Relaxed structures from a DFT study of cleavage through a sheet of interstitial H in the (111) plane of Cu (Fm-3m); 6.03 H per nm² or 1 per 3 primitive cells of the plane, neutral cell, cut between atomic planes 2.06 Å apart

They can include metastable forms, forms that only their symmetry keeps from distorting, and reference structures, such as a clean host or a free molecule. Many lattices were held, and may come from another functional. Learned potentials proposed many of the starting structures, and made any amorphous part.

A slab (21 Cu atoms), relaxed in r2SCAN with the first 3 atoms held:
21
Lattice="3.7901 -2.1882 0 3.7901 2.1882 0 0 0 24.9" pbc="T T F"
Cu 1.261 0.728 12.439
Cu 3.788 0.728 12.439
Cu 6.315 0.728 12.439
Cu 2.519 -1.451 6.287
Cu 5.046 -1.451 6.287
Cu 3.782 0.737 6.287
Cu 1.253 -0.723 8.331
Cu 3.78 -0.723 8.331
Cu 6.306 -0.723 8.331
Cu 2.519 0.004 10.381
Cu 5.046 0.004 10.381
Cu 7.573 0.004 10.381
Cu 3.793 -0.736 14.497
Cu 2.53 1.452 14.497
Cu 5.057 1.452 14.497
Cu 2.533 -0.009 16.547
Cu 5.059 -0.009 16.547
Cu 3.796 2.18 16.547
Cu 1.267 0.719 18.592
Cu 3.793 0.719 18.592
Cu 6.32 0.719 18.592

A slab (21 Cu and 1 H atoms), relaxed in r2SCAN with the first 3 atoms held:
22
Lattice="3.7901 -2.1882 0 3.7901 2.1882 0 0 0 24.9" pbc="T T F"
Cu 2.528 -1.459 12.439
Cu 1.264 0.729 12.439
Cu 3.791 0.729 12.439
Cu 1.265 0.729 6.291
Cu 3.79 0.729 6.291
Cu 6.318 0.728 6.291
Cu 1.264 -0.73 8.332
Cu 3.791 -0.73 8.332
Cu 2.528 1.458 8.336
Cu 0.003 0.001 10.384
Cu 2.528 -0.003 10.384
Cu 5.052 0.001 10.384
Cu 1.264 -0.73 14.488
Cu 3.791 -0.73 14.488
Cu 2.528 1.458 14.527
Cu 0.023 0.012 16.555
Cu 2.528 -0.026 16.555
Cu 5.032 0.012 16.555
Cu 1.276 0.736 18.614
Cu 3.78 0.736 18.614
Cu 6.318 0.716 18.614
H 2.528 1.458 19.553

A slab (21 Cu and 1 H atoms), relaxed in r2SCAN with the first 3 atoms held:
22
Lattice="3.7901 -2.1882 0 3.7901 2.1882 0 0 0 24.9" pbc="T T F"
Cu 1.263 0.727 12.439
Cu 3.79 0.727 12.439
Cu 6.316 0.727 12.439
Cu 5.044 -1.457 6.293
Cu 3.782 0.733 6.293
Cu 6.309 0.732 6.293
Cu 3.782 -0.726 8.336
Cu 6.308 -0.728 8.336
Cu 5.047 1.46 8.336
Cu 2.522 0 10.384
Cu 5.049 0 10.384
Cu 7.575 0 10.386
Cu 3.793 -0.726 14.499
Cu 2.524 1.451 14.499
Cu 5.064 1.451 14.499
Cu 3.795 2.183 16.503
Cu 2.531 -0.005 16.575
Cu 5.058 -0.005 16.575
Cu 1.248 0.714 18.614
Cu 3.794 0.747 18.614
Cu 6.338 0.715 18.611
H 3.793 2.184 19.563

A periodic cell of the crystal with a sheet of the guest (21 Cu and 1 H atoms), relaxed in r2SCAN with its height free:
22
Lattice="3.7901 -2.1882 0 3.7901 2.1882 0 -1.2634 0.7294 14.6066" pbc="T T T"
H 2.496 0.012 0.465
Cu 6.287 0.68 1.091
Cu 1.182 0.771 1.092
Cu 3.813 0.771 1.091
Cu 3.765 -0.721 3.179
Cu 2.497 1.475 3.179
Cu 5.02 1.468 3.179
Cu 2.496 0.012 5.235
Cu 5.024 0.012 5.248
Cu 3.761 2.199 5.248
Cu 1.236 0.74 7.31
Cu 3.759 0.74 7.307
Cu 6.287 0.743 7.307
Cu 3.76 -0.718 9.368
Cu 2.496 1.472 9.369
Cu 5.022 1.47 9.369
Cu 2.503 0.008 11.432
Cu 5.024 0.019 11.433
Cu 3.755 2.196 11.433
Cu 1.234 0.741 13.436
Cu 3.759 0.741 13.523
Cu 6.287 0.742 13.523

A periodic cell of the crystal with a sheet of the guest (21 Cu and 1 H atoms), relaxed in r2SCAN with its height free:
22
Lattice="3.7901 -2.1882 0 3.7901 2.1882 0 -1.2634 0.7294 14.5487" pbc="T T T"
Cu 1.273 0.706 1.071
Cu 3.781 0.737 1.071
Cu 6.29 0.707 1.071
Cu 2.52 1.444 3.138
Cu 5.048 1.445 3.138
Cu 3.783 -0.743 3.156
Cu 2.518 -0.013 5.208
Cu 5.047 -0.012 5.209
Cu 3.782 2.173 5.209
Cu 1.255 0.716 7.27
Cu 3.781 0.714 7.27
Cu 6.31 0.718 7.27
Cu 3.783 -0.743 9.331
Cu 2.52 1.447 9.331
Cu 5.045 1.444 9.331
Cu 2.517 -0.012 11.384
Cu 5.042 -0.011 11.401
Cu 3.778 2.176 11.401
Cu 1.231 0.73 13.464
Cu 3.797 0.729 13.471
Cu 6.305 0.697 13.471
H 2.511 -0.009 14.541
